Relaxed crystal structures

Cu2HgCl4 (P-42m), relaxed in HSE06:
{"group": "P-42m", "cell": {"a": 5.476, "c": 5.841}, "sites": [["Cu", "2e", 0.5, 0, 0], ["Hg", "1b", 0.5, 0.5, 0.5], ["Cl", "4n", 0.2446, 0.2446, 0.2295]]}

AgCuHgCl4 (I-4), relaxed in HSE06:
{"group": "I-4", "cell": {"a": 5.802, "c": 11.677}, "sites": [["Hg", "2a", 0, 0, 0], ["Cu", "2c", 0, 0.5, 0.25], ["Ag", "2d", 0, 0.5, 0.75], ["Cl", "8g", 0.2257, 0.2648, 0.1301]]}

Cu2TiCl6 (R-3), relaxed in HSE06:
{"group": "R-3", "cell": {"a": 6.416, "c": 20.005}, "sites": [["Ti", "3a", 0, 0, 0], ["Cu", "6c", 0, 0, 0.3938], ["Cl", "18f", 0.2936, -0.0049, 0.0693]]}

AgCuTiCl6 (R3), relaxed in HSE06:
{"group": "R3", "cell": {"a": 6.627, "c": 19.297}, "sites": [["Ti", "3a", 0, 0, 0], ["Cu", "3a", 0, 0, 0.4105], ["Ag", "3a", 0, 0, 0.7031], ["Cl", "9b", 0.2717, -0.0272, 0.0845], ["Cl", "9b", -0.2767, 0.025, -0.0591]]}

Cu2SnCl6 (R-3), relaxed in HSE06:
{"group": "R-3", "cell": {"a": 6.504, "c": 20.187}, "sites": [["Sn", "3a", 0, 0, 0], ["Cu", "6c", 0, 0, 0.3915], ["Cl", "18f", 0.3072, -0.0012, 0.071]]}

Cu2SnBr3Cl3 (R3), relaxed in HSE06:
{"group": "R3", "cell": {"a": 6.704, "c": 20.46}, "sites": [["Sn", "3a", 0, 0, 0], ["Cu", "3a", 0, 0, 0.3858], ["Cu", "3a", 0, 0, 0.6039], ["Cl", "9b", 0.292, -0.0176, 0.0698], ["Br", "9b", -0.3219, -0.0112, -0.0759]]}

Cu2SnBr2Cl4 (P1), relaxed in HSE06:
{"group": "P1", "cell": {"a": 7.764, "b": 7.879, "c": 7.806, "alpha": 50.3, "beta": 50.21, "gamma": 50.13}, "sites": [["Sn", "1a", 0, 0, 0], ["Cu", "1a", 0.3863, 0.3899, 0.3861], ["Cu", "1a", 0.5922, 0.6165, 0.6084], ["Cl", "1a", 0.3704, 0.7592, 0.0824], ["Cl", "1a", 0.0823, 0.363, 0.763], ["Cl", "1a", 0.7598, 0.0806, 0.3685], ["Br", "1a", 0.5997, 0.2361, 0.9313], ["Br", "1a", 0.9324, 0.6053, 0.2362], ["Cl", "1a", 0.2366, 0.936, 0.6208]]}
